Relaxed crystal structures

Rh7Al (Fm-3m), relaxed in r2SCAN:
{"group": "Fm-3m", "cell": {"a": 7.59}, "sites": [["Rh", "4a", 0, 0, 0], ["Rh", "24d", 0, 0.25, 0.25], ["Al", "4b", 0.5, 0.5, 0.5]]}

Rh7Ga (Fm-3m), relaxed in r2SCAN:
{"group": "Fm-3m", "cell": {"a": 7.6}, "sites": [["Rh", "4a", 0, 0, 0], ["Rh", "24d", 0, 0.25, 0.25], ["Ga", "4b", 0.5, 0.5, 0.5]]}

Ir7Ga (Fm-3m), relaxed in r2SCAN:
{"group": "Fm-3m", "cell": {"a": 7.685}, "sites": [["Ir", "4a", 0, 0, 0], ["Ir", "24d", 0, 0.25, 0.25], ["Ga", "4b", 0.5, 0.5, 0.5]]}

Ir7Zn (Fm-3m), relaxed in r2SCAN:
{"group": "Fm-3m", "cell": {"a": 7.674}, "sites": [["Ir", "4a", 0, 0, 0], ["Ir", "24d", 0, 0.25, 0.25], ["Zn", "4b", 0.5, 0.5, 0.5]]}

Rh7Ge (Fm-3m), relaxed in r2SCAN:
{"group": "Fm-3m", "cell": {"a": 7.608}, "sites": [["Rh", "4a", 0, 0, 0], ["Rh", "24d", 0, 0.25, 0.25], ["Ge", "4b", 0.5, 0.5, 0.5]]}

Ir7Ga (Fm-3m), relaxed in PBEsol:
{"group": "Fm-3m", "cell": {"a": 7.658}, "sites": [["Ir", "4a", 0, 0, 0], ["Ir", "24d", 0, 0.25, 0.25], ["Ga", "4b", 0.5, 0.5, 0.5]]}
